Relaxed structures: I-43d Sc4C3(100) on P4/mmm K2PtCl4(001)

1 cell of Sc4C3(100) on 1 of K2PtCl4(001), with [001] along [100]; the film is strained by −3.1% and −3.1% in the plane and +1.5% along its normal. The learned potential PET-MAD placed the film on the substrate, for up to three pairs of terminations. DFT then relaxed up to 6 Å on each side of the interface, with the rest of the substrate held and the rest of the film rigid, and the same atoms of each slab alone.

The interface (39 C, 20 Cl, 10 K, 5 Pt and 52 Sc atoms), relaxed in r2SCAN+rVV10:
126
Lattice="6.9727 0 0 0 6.9727 0 0 0 57.6" pbc="T T F"
K 0.008 3.487 7.035
Cl 1.641 1.631 8.774
Cl 5.329 1.626 8.753
Cl 1.64 5.339 8.778
Cl 5.329 5.336 8.763
Pt 6.971 6.97 8.796
K 3.49 0 10.745
K 6.97 3.489 10.841
Pt 0 0 12.825
Cl 1.636 1.636 12.825
Cl 5.336 1.636 12.825
Cl 1.636 5.336 12.825
Cl 5.336 5.336 12.825
K 3.486 0 14.85
K 0 3.486 14.85
Pt 0 0 16.874
Cl 1.636 1.636 16.874
Cl 5.336 1.636 16.874
Cl 1.636 5.336 16.874
Cl 5.336 5.336 16.874
K 3.486 0 18.898
K 0 3.486 18.898
Pt 0 0 20.923
Cl 1.636 1.636 20.923
Cl 5.336 1.636 20.923
Cl 1.636 5.336 20.923
Cl 5.336 5.336 20.923
K 3.47 0.082 22.859
K 0.034 3.422 22.933
Cl 2.212 2.199 24.643
Cl 1.435 5.528 24.634
Pt 6.352 6.406 25.108
K 4.088 4.21 25.61
Cl 4.357 0.163 25.877
Cl 6.412 2.713 26.404
Sc 1.857 1.985 27.189
Sc 0.416 5.201 27.188
C 1.197 0.124 28.059
Sc 6.019 0.551 28.313
Sc 3.34 6.727 28.435
C 3.803 1.886 28.721
C 1.232 3.636 28.66
C 5.467 5.382 28.681
Sc 6.077 3.299 29.147
Sc 3.347 3.958 29.312
Sc 1.519 1.525 30.145
C 1.223 3.671 30.125
Sc 0.874 5.789 30.16
C 6.387 0.956 30.521
C 2.974 6.321 30.586
Sc 4.285 1.516 30.939
Sc 5.096 5.774 30.95
C 4.669 3.645 31.411
Sc 6.797 3.313 32.033
Sc 2.541 3.997 32.061
C 1.993 1.878 32.447
C 0.355 5.431 32.445
Sc 6.789 0.543 32.79
Sc 2.564 6.775 32.788
C 4.677 0.174 33.33
Sc 4.306 2.287 33.864
Sc 5.046 5.033 33.868
C 6.42 2.853 34.239
C 2.934 4.466 34.238
Sc 1.556 2.286 34.615
Sc 0.826 5.031 34.614
C 1.189 0.172 35.15
Sc 6.049 0.539 35.688
Sc 3.304 6.782 35.688
C 3.866 1.919 36.064
C 5.484 5.402 36.067
Sc 6.05 3.289 36.438
Sc 3.303 4.029 36.44
C 1.19 3.66 36.98
Sc 1.56 1.547 37.517
Sc 0.819 5.773 37.514
C 6.421 0.98 37.887
C 2.934 6.339 37.889
Sc 4.312 1.545 38.263
Sc 5.043 5.772 38.265
C 4.676 3.658 38.8
Sc 6.79 3.296 39.338
Sc 2.562 4.025 39.338
C 1.998 1.916 39.716
C 0.38 5.405 39.714
Sc 6.789 0.543 40.089
Sc 2.564 6.775 40.087
C 4.677 0.174 40.629
Sc 4.306 2.287 41.163
Sc 5.046 5.033 41.166
C 6.42 2.853 41.538
C 2.934 4.466 41.537
Sc 1.556 2.286 41.914
Sc 0.826 5.031 41.913
C 1.189 0.172 42.449
Sc 6.049 0.539 42.987
Sc 3.304 6.782 42.987
C 3.866 1.919 43.363
C 5.484 5.402 43.365
Sc 6.05 3.289 43.737
Sc 3.303 4.029 43.738
C 1.19 3.66 44.279
Sc 1.56 1.547 44.816
Sc 0.819 5.773 44.813
C 2.897 6.312 45.132
C 6.447 0.974 45.184
Sc 5.023 5.816 45.534
Sc 4.332 1.565 45.588
C 4.731 3.685 46.16
Sc 6.839 3.257 46.639
Sc 2.614 4.058 46.65
C 2.016 1.967 46.973
C 0.477 5.367 47.111
Sc 6.777 0.484 47.445
Sc 2.541 6.809 47.356
C 4.653 0.092 47.463
Sc 5.068 4.88 48.305
Sc 4.435 1.886 48.641
C 6.467 2.694 48.96
C 2.966 4.484 49.001
Sc 1.695 2.516 49.051
Sc 0.747 5.329 49.352
C 1.766 0.391 49.719
C 5.681 6.474 49.831
Sc 3.521 6.144 50.345
Sc 6.801 1.076 50.595

The strained slab of I-43d Sc4C3(100) alone (39 C and 52 Sc atoms), relaxed in r2SCAN+rVV10:
91
Lattice="6.9727 0 0 0 6.9727 0 0 0 38.4" pbc="T T F"
Sc 1.962 2.098 7.503
Sc 0.407 5.189 7.505
C 1.188 0.158 8.196
Sc 6.034 0.622 8.671
Sc 3.314 6.677 8.673
C 3.833 1.857 8.941
C 1.185 3.64 8.945
C 5.514 5.439 8.943
Sc 6.026 3.35 9.513
Sc 3.315 3.945 9.509
Sc 1.519 1.524 10.439
C 1.184 3.648 10.419
Sc 0.852 5.771 10.434
C 6.391 0.961 10.825
C 2.954 6.334 10.825
Sc 4.271 1.511 11.226
Sc 5.074 5.783 11.227
C 4.672 3.647 11.641
Sc 6.798 3.31 12.319
Sc 2.544 3.984 12.318
C 2.012 1.868 12.717
C 0.359 5.425 12.717
Sc 6.784 0.53 13.066
Sc 2.559 6.762 13.064
C 4.672 0.161 13.606
Sc 4.301 2.274 14.14
Sc 5.042 5.02 14.143
C 6.415 2.84 14.515
C 2.93 4.454 14.513
Sc 1.551 2.273 14.891
Sc 0.821 5.018 14.89
C 1.184 0.159 15.426
Sc 6.044 0.526 15.964
Sc 3.299 6.769 15.964
C 3.861 1.906 16.34
C 5.479 5.389 16.342
Sc 6.045 3.276 16.714
Sc 3.298 4.016 16.715
C 1.185 3.647 17.255
Sc 1.555 1.534 17.793
Sc 0.814 5.76 17.79
C 6.416 0.967 18.163
C 2.929 6.326 18.164
Sc 4.307 1.532 18.539
Sc 5.038 5.759 18.54
C 4.671 3.645 19.075
Sc 6.786 3.283 19.613
Sc 2.557 4.012 19.613
C 1.993 1.903 19.992
C 0.375 5.392 19.989
Sc 6.784 0.53 20.365
Sc 2.559 6.762 20.363
C 4.672 0.161 20.905
Sc 4.301 2.274 21.439
Sc 5.042 5.02 21.442
C 6.415 2.84 21.814
C 2.93 4.454 21.812
Sc 1.551 2.273 22.19
Sc 0.821 5.018 22.188
C 1.184 0.159 22.725
Sc 6.044 0.526 23.263
Sc 3.299 6.769 23.263
C 3.861 1.906 23.639
C 5.479 5.389 23.641
Sc 6.045 3.276 24.012
Sc 3.298 4.016 24.014
C 1.185 3.647 24.554
Sc 1.555 1.534 25.091
Sc 0.814 5.76 25.088
C 2.892 6.299 25.408
C 6.442 0.961 25.46
Sc 5.018 5.803 25.809
Sc 4.327 1.552 25.863
C 4.726 3.672 26.436
Sc 6.834 3.244 26.915
Sc 2.609 4.045 26.925
C 2.011 1.954 27.249
C 0.472 5.354 27.387
Sc 2.536 6.796 27.632
C 4.649 0.079 27.738
Sc 6.772 0.471 27.72
Sc 5.063 4.867 28.581
Sc 4.43 1.873 28.917
C 6.462 2.681 29.236
Sc 1.69 2.503 29.326
C 2.961 4.471 29.276
Sc 0.742 5.316 29.627
C 1.761 0.378 29.995
C 5.676 6.461 30.107
Sc 3.516 6.131 30.621
Sc 6.796 1.063 30.871
